Relaxed structures from a DFT study of Se on O's site in InGaZnO4 (P2/m)

They can include metastable forms and reference structures, such as a clean host or a free molecule. Learned potentials proposed many of the starting structures, and made any amorphous part.

A periodic cell (Ga24In24O95SeZn24, charge +2), relaxed in HSE06:
168
Lattice="-9.4983 3.2922 -8.6329 -2.0037 -9.8765 8.6329 -7.7547 6.5843 8.6329" pbc="T T T"
O -8.617 3.331 -5.343
O -11.454 4.945 -5.291
In -10.483 0.041 -4.41
In -7.615 1.664 -4.368
In -10.491 3.285 -4.252
O -6.635 0.022 -3.354
O -9.471 -1.575 -3.336
O -12.409 3.27 -3.279
O -9.524 1.655 -3.211
Se -10.992 -3.301 -1.532
Ga -9.48 -1.42 -1.438
Zn -6.705 0.029 -1.371
Zn -12.451 0.004 -1.337
Ga -3.921 1.606 -1.343
Ga -9.542 1.71 -1.264
Zn -12.445 3.274 -1.297
Zn -6.705 3.3 -1.344
Ga -9.537 4.946 -1.182
Zn -12.431 6.574 -1.235
Ga -15.301 8.167 -1.224
O -10.468 0.093 -1.073
O -7.718 -1.617 -0.977
O -4.766 -0.014 -1.044
O -10.464 3.311 -1.029
O -13.471 1.63 -0.926
O -7.713 1.663 -0.934
O -13.462 4.919 -0.919
O -9.613 -4.85 0.809
O -9.622 -1.729 0.824
O -3.81 -1.624 0.918
O -9.546 1.626 0.948
O -15.278 4.941 0.918
O -9.532 4.93 0.934
O -15.292 8.26 0.928
O -6.823 -3.273 0.994
O -12.567 -0.082 1.006
O -6.829 -0.013 1.036
O -1.072 0.058 1.023
O -3.789 1.644 0.971
O -12.534 3.264 1.032
O -12.529 6.581 1.027
O -6.774 3.281 1.057
Ga -7.742 -4.915 1.188
O -12.679 -3.291 1.164
Ga -7.76 -1.65 1.193
Ga -1.966 -1.629 1.225
Ga -13.442 1.617 1.229
Ga -7.704 1.644 1.248
Ga -13.436 4.921 1.221
Zn -10.571 -6.55 1.305
Zn -4.837 -3.268 1.303
Zn -10.566 -0.028 1.309
Zn -4.851 0.004 1.326
Zn -10.558 3.278 1.331
Zn -16.31 6.594 1.282
Zn -10.614 -3.296 1.476
Ga -13.511 -1.594 1.539
O -7.761 -4.925 3.126
O -7.762 -1.637 3.145
O -1.955 -1.596 3.171
O -13.396 1.606 3.181
O -7.696 1.643 3.195
O -16.222 3.281 3.222
O -13.411 4.929 3.164
O -7.697 4.913 3.202
O -13.432 8.24 3.152
O -4.869 -3.263 3.295
O -10.62 -0.019 3.303
O -4.863 0.021 3.32
O -10.597 3.29 3.314
O -16.326 6.616 3.254
O -10.58 6.568 3.318
O -10.665 -3.292 3.383
O -13.435 -1.651 3.369
O -4.831 3.281 3.359
In -6.765 -6.575 4.232
In -6.799 -3.264 4.232
In -15.32 4.959 4.247
In -9.636 -4.943 4.343
In -9.641 -1.638 4.331
In -3.887 -1.62 4.301
In -6.764 -0.007 4.299
In -15.312 1.614 4.255
In -9.62 1.642 4.288
In -12.483 3.29 4.322
In -6.751 3.274 4.328
In -9.618 4.917 4.333
In -12.498 6.575 4.273
In -3.89 -4.842 4.386
In -15.395 -1.658 4.418
In -12.469 0.017 4.418
In -3.907 1.64 4.415
In -12.502 -3.297 4.514
O -8.646 -6.587 5.297
O -5.918 -4.919 5.33
O -8.665 -3.281 5.313
O -2.863 -3.252 5.291
O -8.655 0.001 5.312
O -17.204 1.569 5.329
O -14.387 3.29 5.296
O -8.652 3.273 5.334
O -5.851 -8.22 5.366
O -14.425 -3.301 5.416
O -5.83 -1.656 5.433
O -14.389 0.008 5.359
O -11.546 4.949 5.448
O -2.355 -6.6 5.515
O -11.53 -4.957 5.503
O -11.515 -1.631 5.514
O -5.832 1.622 5.477
O -11.518 1.662 5.469
Ga -17.212 1.413 7.228
Ga -5.942 -4.896 7.258
O -4.118 -4.849 7.32
Zn -8.736 -3.27 7.295
Zn -14.391 -0.022 7.334
Zn -8.693 0.008 7.271
Zn -14.451 3.295 7.274
Zn -8.706 3.285 7.31
Zn -8.708 6.581 7.323
Ga -5.812 -1.666 7.375
Ga -5.809 1.624 7.415
Ga -11.552 1.659 7.416
Ga -11.565 4.94 7.392
O -4.111 -8.317 7.491
Ga -11.544 -1.626 7.457
O -6.729 -6.583 7.568
O -12.442 -3.279 7.603
O -6.78 -3.281 7.605
O -18.226 -0.086 7.578
O -12.445 0.014 7.599
O -6.734 -0.025 7.631
O -12.475 3.296 7.593
O -6.732 3.261 7.623
O -9.692 -4.93 7.726
O -15.459 -1.633 7.733
O -15.446 1.612 7.702
O -9.718 4.931 7.721
O -9.694 -1.614 7.774
O -9.703 1.626 7.759
Zn -3.689 -6.556 7.872
O -5.741 -4.969 9.567
O -5.78 -1.692 9.557
O -11.564 -1.628 9.588
O -11.571 1.661 9.573
O -8.8 -3.296 9.727
O -14.516 0.028 9.725
O -8.81 3.306 9.706
O -8.797 0.008 9.84
Ga -9.69 -4.952 9.891
Zn -6.813 -3.327 9.936
Ga -9.711 -1.653 9.871
Ga -15.446 -1.633 9.852
Zn -6.781 -0.021 9.856
Ga -9.726 1.664 9.859
Zn -6.808 -6.587 10.001
Zn -12.555 -3.3 9.973
Zn -12.542 0.023 10.035
Ga -4.034 -8.293 10.128
O -9.741 -1.663 11.84
O -9.761 1.667 11.83
O -6.811 -3.353 11.923
O -12.433 0.013 12.091
In -8.642 0.01 12.593
In -8.729 -3.326 12.899
In -11.616 -1.716 13.01
O -10.618 -3.308 13.959
O -7.812 -4.966 14.1

A periodic cell (Ga24In24O95SeZn24), relaxed in HSE06:
168
Lattice="-9.4983 3.2922 -8.6329 -2.0037 -9.8765 8.6329 -7.7547 6.5843 8.6329" pbc="T T T"
O -11.467 4.954 -5.451
O -8.599 3.299 -5.34
In -10.509 3.305 -4.355
In -10.506 -0.006 -4.345
In -7.626 1.651 -4.336
O -6.65 -0.006 -3.353
O -9.576 1.649 -3.257
O -12.398 3.284 -3.325
O -9.566 -1.657 -3.241
Zn -6.666 -0.082 -1.387
Zn -6.661 3.38 -1.385
Ga -9.567 -1.647 -1.294
Zn -12.444 -0.009 -1.341
Ga -9.632 1.647 -1.338
Ga -3.805 1.649 -1.271
Zn -12.438 3.29 -1.339
Ga -9.557 4.939 -1.296
Zn -12.433 6.575 -1.315
Ga -15.29 8.26 -1.161
O -10.483 -0.026 -1.146
O -4.697 0.012 -1.092
O -7.725 1.651 -1.129
O -10.475 3.321 -1.131
O -10.474 -3.279 -1.04
O -7.747 -1.681 -1.013
O -13.431 1.64 -0.899
O -13.42 4.927 -0.862
O -9.586 1.638 0.721
O -6.762 -0.048 0.831
Ga -7.682 1.647 0.764
O -6.751 3.339 0.838
O -9.546 -4.909 0.93
O -9.531 -1.601 0.941
O -3.816 -1.621 0.945
O -3.822 1.652 0.945
O -15.287 4.929 0.93
O -15.289 8.243 0.936
O -12.542 -3.286 1.043
O -6.808 -3.278 1.033
O -9.52 4.888 0.962
O -12.514 -0.011 1.064
O -1.05 0.023 1.057
O -12.507 3.273 1.085
O -12.526 6.581 1.075
Ga -7.706 -4.93 1.239
Ga -13.447 -1.645 1.246
Ga -1.968 -1.622 1.228
Ga -13.42 4.924 1.245
Zn -10.571 -6.555 1.313
Zn -10.559 -3.255 1.311
Zn -4.829 -3.27 1.315
Ga -7.699 -1.633 1.275
Ga -13.422 1.633 1.26
Zn -16.308 6.589 1.326
Zn -10.537 0.032 1.387
Zn -4.84 0.013 1.371
Zn -10.527 3.251 1.387
Se -7.721 1.648 3.081
O -7.701 -4.944 3.178
O -7.675 -1.661 3.214
O -1.946 -1.652 3.165
O -13.453 -1.647 3.197
O -13.461 1.633 3.204
O -13.465 4.936 3.184
O -7.672 4.956 3.233
O -13.45 8.228 3.187
O -10.602 -3.267 3.301
O -4.854 -3.3 3.298
O -16.358 3.279 3.302
O -16.356 6.583 3.293
O -10.592 6.564 3.314
O -10.632 0.015 3.372
O -4.856 -0.029 3.356
O -10.628 3.272 3.373
O -4.852 3.328 3.368
In -6.749 -6.589 4.303
In -9.632 -4.925 4.291
In -3.883 -4.944 4.307
In -12.504 -3.287 4.307
In -6.751 -3.319 4.297
In -3.853 -1.663 4.293
In -15.356 -1.637 4.327
In -9.621 -1.639 4.318
In -12.526 -0.016 4.33
In -15.384 1.644 4.328
In -3.88 1.647 4.316
In -12.533 3.303 4.31
In -15.389 4.934 4.301
In -9.621 4.93 4.326
In -12.496 6.578 4.302
In -6.69 -0.103 4.574
In -9.755 1.646 4.591
In -6.692 3.393 4.582
O -8.652 -6.573 5.282
O -2.906 -6.585 5.316
O -14.394 -3.294 5.339
O -8.643 -3.293 5.31
O -2.904 -3.303 5.298
O -14.409 0 5.343
O -14.416 3.291 5.315
O -5.797 -8.234 5.415
O -11.562 -4.927 5.395
O -5.801 -4.94 5.43
O -8.683 -0.064 5.447
O -11.566 4.932 5.448
O -11.563 -1.655 5.465
O -5.754 -1.731 5.508
O -11.652 1.644 5.519
O -17.313 1.658 5.45
O -8.684 3.354 5.452
O -5.731 1.645 5.556
Zn -2.953 -6.578 7.305
Zn -8.694 -3.289 7.293
Zn -14.448 -0.008 7.329
Zn -14.46 3.282 7.306
Zn -8.702 6.602 7.31
Ga -5.801 -4.947 7.38
Ga -11.564 -1.663 7.401
Zn -8.699 -0.025 7.416
Ga -17.314 1.662 7.397
Zn -8.703 3.315 7.42
Ga -11.566 4.95 7.388
O -6.693 -6.585 7.532
Ga -5.781 -1.683 7.462
Ga -11.596 1.646 7.469
Ga -5.774 1.64 7.479
O -9.743 -4.9 7.632
O -12.466 -3.31 7.616
O -6.721 -3.315 7.621
O -18.229 0.022 7.629
O -12.477 -0.022 7.632
O -6.69 -0.026 7.595
O -12.485 3.31 7.624
O -6.693 3.304 7.6
O -3.976 -8.217 7.713
O -3.966 -4.93 7.704
O -15.445 -1.657 7.743
O -15.472 1.636 7.705
O -9.739 1.643 7.704
O -9.733 4.975 7.747
O -9.73 -1.678 7.754
O -5.79 -4.961 9.577
O -11.556 -1.664 9.59
O -5.776 -1.667 9.569
O -11.56 1.649 9.565
O -8.791 -3.314 9.699
O -14.55 0.009 9.684
O -8.792 -0.005 9.659
O -8.799 3.296 9.654
Ga -3.976 -8.215 9.867
Ga -9.692 -4.954 9.919
Ga -9.711 -1.669 9.871
Ga -15.438 -1.649 9.885
Ga -9.712 1.644 9.877
Zn -6.833 -6.584 10.014
Zn -12.547 -3.332 9.953
Zn -6.813 -3.32 9.965
Zn -12.573 -0.017 9.956
Zn -6.805 -0.02 9.966
O -9.703 -1.634 11.816
O -9.712 1.641 11.802
O -12.605 -0.002 11.937
O -6.852 -3.289 11.955
In -8.756 -3.264 12.944
In -11.633 -1.651 12.938
In -8.764 -0.001 12.938
O -10.652 -3.279 13.963
O -7.765 -4.855 14.154

A periodic cell (Ga24In24O95SeZn24, charge +2), relaxed in DD-r2SCAN (24.7% exact exchange):
168
Lattice="-9.4467 3.2725 -8.5453 -1.9887 -9.8174 8.5453 -7.7065 6.545 8.5453" pbc="T T T"
O -8.573 3.312 -5.308
O -11.39 4.92 -5.255
In -10.426 0.041 -4.382
In -7.575 1.654 -4.337
In -10.433 3.267 -4.22
O -9.424 -1.572 -3.312
O -6.601 0.02 -3.325
O -12.342 3.255 -3.257
O -9.47 1.644 -3.188
Se -10.94 -3.285 -1.52
Ga -9.431 -1.419 -1.426
Zn -6.668 0.026 -1.36
Zn -12.377 0.008 -1.321
Ga -3.905 1.593 -1.323
Ga -9.489 1.7 -1.259
Zn -12.372 3.257 -1.292
Zn -6.667 3.282 -1.337
Ga -9.485 4.92 -1.177
Zn -12.357 6.537 -1.226
Ga -15.215 8.118 -1.221
O -10.405 0.092 -1.065
O -7.675 -1.613 -0.981
O -4.74 -0.021 -1.034
O -10.405 3.294 -1.028
O -13.399 1.624 -0.929
O -7.67 1.654 -0.935
O -13.388 4.892 -0.926
O -9.558 -4.817 0.78
O -9.567 -1.724 0.793
O -3.787 -1.62 0.905
O -9.489 1.621 0.927
O -3.762 1.635 0.93
O -15.188 4.913 0.898
O -9.477 4.908 0.913
O -15.201 8.209 0.909
O -6.78 -3.255 0.975
O -12.497 -0.088 0.959
O -6.792 -0.014 1.005
O -1.066 0.063 0.987
O -12.461 3.246 1.004
O -6.734 3.266 1.027
O -12.454 6.542 1.003
O -12.615 -3.266 1.129
Ga -7.696 -4.886 1.156
Ga -7.714 -1.642 1.157
Ga -1.952 -1.618 1.194
Ga -13.362 1.609 1.194
Ga -7.657 1.637 1.211
Ga -13.357 4.893 1.193
Zn -16.218 6.554 1.25
Zn -10.509 -6.51 1.268
Zn -4.808 -3.254 1.288
Zn -10.504 -0.027 1.267
Zn -4.825 0.001 1.286
Zn -10.499 3.263 1.295
Zn -10.563 -3.277 1.438
Ga -13.426 -1.583 1.516
O -7.727 -4.896 3.074
O -7.72 -1.625 3.092
O -1.939 -1.577 3.12
O -13.311 1.591 3.128
O -7.648 1.634 3.141
O -13.33 4.9 3.118
O -13.356 8.188 3.106
O -10.563 -0.018 3.246
O -16.123 3.263 3.173
O -7.652 4.884 3.152
O -16.231 6.573 3.207
O -10.61 -3.271 3.33
O -4.834 -3.258 3.265
O -13.357 -1.637 3.326
O -4.833 0.024 3.264
O -10.534 3.276 3.262
O -4.796 3.267 3.295
O -10.514 6.54 3.279
In -6.73 -6.536 4.175
In -6.763 -3.243 4.17
In -3.862 -1.61 4.239
In -6.724 -0.006 4.237
In -15.222 1.605 4.191
In -9.564 1.635 4.224
In -15.231 4.928 4.194
In -12.424 6.537 4.221
In -9.581 -4.911 4.287
In -9.588 -1.625 4.269
In -12.407 3.271 4.265
In -6.71 3.256 4.262
In -9.56 4.892 4.279
In -3.871 -4.818 4.404
In -15.306 -1.646 4.367
In -12.394 0.021 4.372
In -3.884 1.633 4.354
In -12.43 -3.276 4.463
O -8.601 -6.548 5.235
O -8.618 -3.256 5.248
O -2.832 -3.21 5.236
O -8.605 0.004 5.244
O -14.301 3.267 5.232
O -5.832 -8.17 5.311
O -5.924 -4.886 5.271
O -14.308 0.012 5.297
O -17.105 1.564 5.26
O -8.599 3.253 5.267
O -2.356 -6.564 5.446
O -11.462 -4.928 5.438
O -14.343 -3.281 5.352
O -11.445 -1.619 5.449
O -5.798 -1.642 5.365
O -5.798 1.616 5.406
O -11.444 1.657 5.403
O -11.478 4.92 5.385
O -4.092 -4.824 7.14
Ga -17.111 1.407 7.147
Ga -5.915 -4.861 7.185
Zn -8.686 -3.243 7.214
Zn -8.641 0.013 7.188
Zn -14.359 3.273 7.195
Zn -8.652 3.264 7.228
Ga -5.78 -1.65 7.289
Zn -14.301 -0.02 7.26
Ga -11.482 1.65 7.338
Ga -5.775 1.617 7.329
Ga -11.497 4.907 7.312
Zn -8.652 6.542 7.251
O -4.084 -8.261 7.379
Ga -11.477 -1.611 7.378
O -6.689 -6.543 7.492
O -12.366 -3.256 7.512
O -6.743 -3.252 7.524
O -18.115 -0.086 7.492
O -12.37 0.017 7.503
O -6.695 -0.02 7.541
O -6.691 3.243 7.535
O -12.399 3.275 7.506
O -9.635 -4.897 7.634
O -15.369 -1.622 7.638
O -15.353 1.603 7.612
O -9.661 4.899 7.633
O -9.637 -1.597 7.687
O -9.644 1.617 7.672
Zn -3.689 -6.503 7.766
O -5.685 -4.935 9.419
O -5.742 -1.678 9.453
O -11.496 -1.611 9.481
O -11.502 1.648 9.463
O -8.748 -3.272 9.615
O -14.425 0.027 9.614
O -8.757 3.286 9.601
Ga -15.351 -1.624 9.736
O -8.745 0.012 9.742
Zn -6.741 -0.017 9.737
Ga -9.63 -4.919 9.77
Zn -6.772 -3.305 9.807
Ga -9.654 -1.639 9.761
Ga -9.67 1.657 9.757
Zn -6.764 -6.542 9.864
Zn -12.479 -3.274 9.863
Zn -12.465 0.028 9.945
Ga -4.003 -8.24 10.004
O -9.687 -1.654 11.71
O -9.714 1.66 11.709
O -6.764 -3.338 11.778
O -12.355 0.021 11.978
In -8.59 0.013 12.445
In -8.675 -3.305 12.75
In -11.544 -1.697 12.9
O -10.544 -3.294 13.815
O -7.764 -4.936 13.943

A periodic cell (Ga24In24O95SeZn24), relaxed in DD-r2SCAN (24.7% exact exchange):
168
Lattice="-9.4467 3.2725 -8.5453 -1.9887 -9.8174 8.5453 -7.7065 6.545 8.5453" pbc="T T T"
O -11.402 4.925 -5.396
O -8.55 3.28 -5.285
In -10.445 -0.007 -4.295
In -7.582 1.641 -4.286
In -10.449 3.286 -4.308
O -6.609 -0.007 -3.313
O -12.327 3.265 -3.285
O -9.51 -1.647 -3.198
O -9.522 1.64 -3.22
Zn -6.625 -0.082 -1.365
Zn -6.62 3.36 -1.363
Ga -9.513 -1.636 -1.266
Zn -12.369 -0.009 -1.314
Ga -9.575 1.638 -1.319
Zn -12.363 3.27 -1.314
Ga -9.503 4.91 -1.27
Zn -12.359 6.536 -1.291
Ga -3.783 1.638 -1.248
O -10.421 -0.025 -1.126
O -4.667 0.011 -1.074
O -7.679 1.641 -1.125
O -10.414 3.302 -1.113
Ga -15.201 8.212 -1.142
O -10.412 -3.26 -1.021
O -7.702 -1.674 -0.996
O -13.353 1.631 -0.887
O -13.343 4.898 -0.851
O -9.524 1.63 0.712
O -6.72 -0.046 0.818
Ga -7.632 1.638 0.756
O -6.709 3.319 0.824
O -9.487 -4.88 0.926
O -9.473 -1.59 0.935
O -3.789 -1.612 0.94
O -3.797 1.642 0.939
O -15.196 4.899 0.926
O -15.197 8.193 0.933
O -12.468 -3.267 1.032
O -6.766 -3.26 1.023
O -1.042 0.022 1.048
O -9.462 4.858 0.954
O -12.438 -0.011 1.052
O -12.431 3.254 1.073
O -12.452 6.542 1.065
Ga -7.657 -4.901 1.224
Ga -13.365 -1.635 1.23
Ga -1.952 -1.613 1.215
Ga -13.34 1.624 1.245
Ga -13.339 4.895 1.231
Zn -10.509 -6.517 1.297
Zn -4.799 -3.251 1.298
Zn -10.497 -3.235 1.292
Ga -7.649 -1.623 1.254
Zn -16.212 6.549 1.31
Zn -10.474 0.036 1.368
Zn -4.812 0.012 1.351
Zn -10.465 3.229 1.368
O -7.652 -4.914 3.146
O -1.931 -1.644 3.135
Se -7.676 1.638 3.05
O -13.372 -1.637 3.163
O -7.624 -1.65 3.18
O -13.381 1.624 3.171
O -13.384 4.905 3.153
O -7.622 4.925 3.197
O -13.368 8.179 3.156
O -4.822 -3.283 3.265
O -10.538 -3.247 3.265
O -10.567 0.019 3.338
O -4.827 -0.031 3.321
O -10.563 3.248 3.339
O -16.261 3.259 3.27
O -4.823 3.309 3.332
O -16.259 6.543 3.261
O -10.527 6.525 3.278
In -6.706 -6.55 4.264
In -9.573 -4.894 4.25
In -3.857 -4.915 4.27
In -12.428 -3.267 4.266
In -6.708 -3.3 4.256
In -3.827 -1.654 4.253
In -15.265 -1.626 4.286
In -9.562 -1.628 4.273
In -12.451 -0.016 4.288
In -15.292 1.634 4.289
In -3.856 1.637 4.272
In -12.457 3.282 4.27
In -15.297 4.904 4.262
In -9.561 4.899 4.28
In -12.419 6.538 4.262
In -6.647 -0.104 4.534
In -6.65 3.373 4.54
In -9.696 1.636 4.558
O -8.597 -6.532 5.233
O -2.885 -6.547 5.271
O -11.491 -4.896 5.347
O -14.308 -3.275 5.29
O -8.589 -3.272 5.261
O -2.883 -3.283 5.253
O -14.322 0 5.296
O -14.329 3.271 5.27
O -5.759 -8.186 5.366
O -5.764 -4.911 5.383
O -11.493 -1.645 5.414
O -8.629 -0.066 5.398
O -17.21 1.648 5.403
O -8.63 3.336 5.403
O -11.494 4.901 5.398
O -5.715 -1.725 5.458
O -11.588 1.634 5.47
O -5.693 1.635 5.503
Zn -2.93 -6.54 7.244
Zn -8.637 -3.267 7.23
Zn -14.369 3.261 7.244
Zn -8.646 6.561 7.246
Ga -5.764 -4.918 7.317
Ga -11.494 -1.653 7.334
Zn -14.358 -0.009 7.265
Ga -17.211 1.651 7.332
Ga -11.495 4.92 7.322
Ga -5.744 -1.674 7.393
Zn -8.641 -0.024 7.352
Ga -11.528 1.636 7.401
Ga -5.736 1.63 7.41
Zn -8.645 3.295 7.355
O -6.648 -6.547 7.464
O -12.389 -3.289 7.546
O -6.645 -0.026 7.52
O -6.648 3.285 7.526
O -3.949 -8.17 7.638
O -9.683 -4.868 7.561
O -3.939 -4.9 7.629
O -6.678 -3.295 7.551
O -18.119 0.022 7.559
O -12.4 -0.022 7.562
O -15.379 1.624 7.629
O -9.68 1.634 7.62
O -12.407 3.29 7.554
O -9.67 -1.666 7.677
O -15.353 -1.648 7.667
O -9.672 4.943 7.67
O -5.75 -4.932 9.483
O -11.482 -1.654 9.499
O -5.736 -1.656 9.477
O -11.484 1.639 9.473
O -8.735 -3.292 9.6
O -14.461 0.008 9.587
O -8.735 -0.004 9.562
O -8.743 3.274 9.558
Ga -3.946 -8.166 9.764
Ga -9.628 -4.924 9.81
Zn -12.471 -3.313 9.846
Ga -9.648 -1.658 9.77
Ga -15.342 -1.64 9.784
Ga -9.648 1.634 9.779
Zn -6.79 -6.545 9.905
Zn -6.769 -3.299 9.859
Zn -12.496 -0.017 9.852
Zn -6.761 -0.02 9.863
O -9.639 -1.624 11.698
O -9.649 1.63 11.687
O -6.805 -3.268 11.833
O -12.525 -0.002 11.817
In -8.698 -3.245 12.815
In -11.558 -1.642 12.809
In -8.706 -0.001 12.814
O -10.582 -3.262 13.826
O -7.711 -4.822 14.016

A periodic cell (Ga24In24O95SeZn24, charge +2), relaxed in r2SCAN:
168
Lattice="-9.5138 3.2959 -8.5977 -2.0024 -9.8877 8.5977 -7.7605 6.5918 8.5977" pbc="T T T"
O -8.628 3.334 -5.351
O -11.473 4.955 -5.323
In -10.498 0.04 -4.407
In -7.628 1.665 -4.361
In -10.509 3.293 -4.267
O -9.488 -1.584 -3.329
O -6.645 0.022 -3.334
O -12.427 3.284 -3.28
O -9.538 1.66 -3.208
Se -11.014 -3.314 -1.514
Ga -9.496 -1.433 -1.428
Zn -6.717 0.028 -1.36
Zn -12.461 0.017 -1.32
Ga -3.933 1.605 -1.298
Ga -9.558 1.715 -1.268
Zn -12.459 3.285 -1.307
Zn -6.719 3.308 -1.343
Ga -9.556 4.956 -1.19
Zn -12.443 6.582 -1.24
Ga -15.319 8.175 -1.222
O -10.479 0.092 -1.065
O -7.723 -1.628 -0.984
O -4.779 -0.025 -1.034
O -10.485 3.319 -1.03
O -13.491 1.643 -0.935
O -7.723 1.668 -0.938
O -13.477 4.929 -0.93
O -9.627 -4.851 0.779
O -9.638 -1.738 0.792
O -3.817 -1.638 0.908
O -12.583 -0.09 0.945
O -9.562 1.634 0.931
O -3.823 1.643 0.948
O -15.295 4.948 0.903
O -9.549 4.945 0.917
O -15.304 8.265 0.916
O -6.818 -3.279 0.978
O -6.84 -0.014 1.004
O -1.061 0.047 0.994
O -12.544 3.271 1.008
O -6.784 3.294 1.03
O -12.535 6.589 1.005
O -12.699 -3.281 1.119
Ga -7.746 -4.922 1.163
Ga -7.767 -1.657 1.16
Ga -1.964 -1.637 1.201
Ga -13.456 1.624 1.197
Ga -7.713 1.65 1.215
Ga -13.448 4.929 1.2
Zn -10.578 -6.559 1.272
Zn -4.839 -3.283 1.305
Zn -10.577 -0.027 1.269
Zn -4.868 -0.01 1.296
Zn -10.573 3.289 1.3
Zn -16.33 6.599 1.256
Zn -10.645 -3.303 1.431
Ga -13.519 -1.594 1.518
O -7.781 -4.934 3.09
O -7.775 -1.636 3.106
O -1.957 -1.596 3.137
O -13.404 1.601 3.142
O -13.421 4.939 3.138
O -13.44 8.244 3.132
O -7.702 1.647 3.157
O -16.233 3.287 3.186
O -7.71 4.924 3.174
O -16.342 6.62 3.221
O -10.683 -3.297 3.334
O -4.864 -3.29 3.289
O -13.455 -1.645 3.34
O -10.64 -0.018 3.254
O -4.873 0.016 3.279
O -10.606 3.303 3.276
O -4.833 3.299 3.306
O -10.588 6.588 3.295
In -6.774 -6.586 4.21
In -6.812 -3.268 4.195
In -15.328 1.616 4.216
In -9.632 1.647 4.246
In -15.334 4.964 4.222
In -9.648 -4.947 4.309
In -9.658 -1.639 4.288
In -3.89 -1.624 4.27
In -6.773 -0.006 4.267
In -12.494 3.295 4.289
In -6.758 3.28 4.29
In -9.627 4.929 4.312
In -12.505 6.587 4.263
In -15.414 -1.657 4.394
In -12.481 0.02 4.399
In -3.908 1.644 4.357
In -3.898 -4.856 4.466
In -12.52 -3.305 4.469
O -8.661 -6.596 5.274
O -5.982 -4.922 5.314
O -8.683 -3.278 5.283
O -2.844 -3.223 5.283
O -14.409 0.012 5.335
O -8.669 0.003 5.278
O -17.222 1.575 5.296
O -14.401 3.289 5.27
O -8.659 3.276 5.308
O -5.845 -8.226 5.373
O -14.443 -3.31 5.382
O -5.84 -1.656 5.403
O -5.834 1.629 5.438
O -11.523 1.669 5.437
O -11.557 4.954 5.425
O -2.385 -6.618 5.474
O -11.547 -4.964 5.464
O -11.527 -1.637 5.477
O -4.12 -4.849 7.144
Ga -5.963 -4.894 7.243
Zn -8.703 0.014 7.23
Ga -17.228 1.417 7.198
Zn -14.457 3.294 7.241
Zn -8.752 -3.265 7.256
Ga -5.823 -1.66 7.339
Zn -14.4 -0.023 7.307
Zn -8.713 3.284 7.278
Zn -8.711 6.588 7.305
Ga -11.559 -1.625 7.419
Ga -5.813 1.631 7.374
Ga -11.562 1.659 7.385
Ga -11.58 4.937 7.364
O -4.111 -8.326 7.538
O -18.245 -0.087 7.546
O -12.459 0.015 7.547
O -6.749 -6.589 7.552
O -12.459 -3.279 7.562
O -6.8 -3.272 7.579
O -6.75 -0.016 7.591
O -12.491 3.295 7.556
O -6.742 3.267 7.587
O -9.704 -4.929 7.678
O -15.47 -1.635 7.684
O -9.703 -1.606 7.734
O -15.453 1.612 7.663
O -9.708 1.626 7.721
O -9.726 4.932 7.681
Zn -3.715 -6.53 7.783
O -5.723 -4.965 9.457
O -5.786 -1.688 9.505
O -11.581 -1.622 9.541
O -11.586 1.657 9.517
O -8.806 -3.296 9.668
O -14.517 0.025 9.669
O -8.811 3.303 9.656
Ga -9.701 -4.95 9.83
Ga -9.721 -1.651 9.816
Ga -15.452 -1.637 9.798
O -8.801 0.011 9.807
Zn -6.789 -0.015 9.795
Ga -9.739 1.666 9.821
Zn -6.819 -6.58 9.92
Zn -12.567 -3.297 9.921
Zn -6.821 -3.325 9.864
Ga -4.039 -8.303 10.011
Zn -12.55 0.028 10.007
O -6.811 -3.362 11.842
O -9.751 -1.67 11.778
O -9.788 1.674 11.784
O -12.445 0.028 12.047
In -8.649 0.015 12.524
In -8.735 -3.327 12.834
In -11.618 -1.705 12.963
O -10.623 -3.307 13.918
O -7.819 -4.97 14.034
